Relaxed surfaces of MnSnPd2 (Fm-3m)

Miller indices refer to the conventional cell with roughly a = 6.4 Å. A slab's termination, or an adsorbate's site, needn't be the most stable one. Unless it was free, the lattice is the bulk crystal's, which may come from another functional.

A (110) slab (4 Mn, 8 Pd and 4 Sn atoms, net moment 17.9 μB), relaxed in RPBE:
16
Lattice="4.588 0 0 0 6.4884 0 0 0 21.162" pbc="T T F"
Sn 0 3.244 6.979
Mn 0 0 7.192
Pd 2.294 1.667 7.265
Pd 2.294 4.821 7.265
Sn 2.294 0 9.424
Pd 0 1.67 9.419
Pd 0 4.818 9.419
Mn 2.294 3.244 9.463
Mn 0 0 11.699
Pd 2.294 1.574 11.743
Sn 0 3.244 11.738
Pd 2.294 4.915 11.743
Pd 0 1.577 13.897
Pd 0 4.911 13.897
Mn 2.294 3.244 13.97
Sn 2.294 0 14.183

A (110) slab with H added as an adsorbate (1 H, 8 Mn, 16 Pd and 8 Sn atoms, net moment 35.7 μB), relaxed in RPBE with the first 16 atoms held:
33
Lattice="4.588 6.4884 0 -4.588 6.4884 0 0 0 21.162" pbc="T T F"
Sn 0 3.244 5.729
Sn 0 9.733 5.729
Mn 0 0 5.942
Mn 0 6.488 5.942
Pd -2.294 4.821 6.015
Pd 2.294 4.821 6.015
Pd -2.294 8.156 6.015
Pd 2.294 8.156 6.015
Pd 0 1.67 8.169
Mn -2.294 3.244 8.213
Mn 2.294 3.244 8.213
Pd 0 4.818 8.169
Sn -2.294 6.488 8.174
Sn 2.294 6.488 8.174
Pd 0 8.159 8.169
Pd 0 11.307 8.169
Sn 0 3.244 10.444
Mn 0 0.011 10.462
Pd -2.284 4.897 10.494
Pd 2.284 4.897 10.494
Mn 0 6.477 10.462
Pd -2.304 8.08 10.494
Pd 2.304 8.08 10.494
Sn 0 9.733 10.51
Pd 0 8.04 12.646
Pd 0 11.426 12.646
Pd 0 1.657 12.705
Pd 0 4.832 12.704
Mn -2.279 9.733 12.763
Mn 2.279 9.733 12.763
Sn -2.294 6.489 12.902
Sn 2.294 6.489 12.902
H 0 3.244 13.62

A (110) slab with H added as an adsorbate (1 H, 8 Mn, 16 Pd and 8 Sn atoms, net moment 35.7 μB), relaxed in RPBE with the first 16 atoms held:
33
Lattice="4.588 6.4884 0 -4.588 6.4884 0 0 0 21.162" pbc="T T F"
Sn 0 3.244 5.729
Sn 0 9.733 5.729
Mn 0 0 5.942
Mn 0 6.488 5.942
Pd -2.294 4.821 6.015
Pd 2.294 4.821 6.015
Pd -2.294 8.156 6.015
Pd 2.294 8.156 6.015
Pd 0 1.67 8.169
Mn -2.294 3.244 8.213
Mn 2.294 3.244 8.213
Pd 0 4.818 8.169
Sn -2.294 6.488 8.174
Sn 2.294 6.488 8.174
Pd 0 8.159 8.169
Pd 0 11.307 8.169
Sn -0.043 3.244 10.443
Pd -2.339 4.898 10.487
Pd 2.24 4.897 10.499
Mn -0.043 6.466 10.466
Mn 4.545 6.511 10.466
Pd -2.348 8.08 10.499
Pd 2.249 8.079 10.487
Sn -0.041 9.733 10.514
Pd -0.057 8.021 12.644
Pd -0.057 11.444 12.644
Pd -0.053 1.68 12.712
Mn 2.286 3.244 12.747
Pd -0.053 4.809 12.712
Mn 2.199 9.733 12.764
Sn -2.356 6.492 12.901
Sn 2.232 6.485 12.901
H -0.546 3.244 13.595

A (110) slab (8 Mn, 16 Pd and 8 Sn atoms, net moment 35.9 μB), relaxed in RPBE with the first 16 atoms held:
32
Lattice="4.588 6.4884 0 -4.588 6.4884 0 0 0 21.162" pbc="T T F"
Sn 0 3.244 5.729
Sn 0 9.733 5.729
Mn 0 0 5.942
Mn 0 6.488 5.942
Pd -2.294 4.821 6.015
Pd 2.294 4.821 6.015
Pd -2.294 8.156 6.015
Pd 2.294 8.156 6.015
Pd 0 1.67 8.169
Mn -2.294 3.244 8.213
Mn 2.294 3.244 8.213
Pd 0 4.818 8.169
Sn -2.294 6.488 8.174
Sn 2.294 6.488 8.174
Pd 0 8.159 8.169
Pd 0 11.307 8.169
Mn -4.553 6.488 10.445
Mn 0.035 6.488 10.445
Sn 0.036 3.244 10.491
Pd -2.255 4.912 10.494
Pd 2.333 4.912 10.494
Pd -2.255 8.065 10.494
Pd 2.333 8.065 10.494
Sn 0.037 9.733 10.491
Pd 0.057 1.573 12.647
Pd 0.057 4.916 12.647
Pd 0.057 8.063 12.646
Pd 0.057 11.403 12.646
Mn -2.239 3.244 12.72
Mn -2.241 9.733 12.72
Sn -2.236 6.489 12.931
Sn 2.352 6.488 12.931
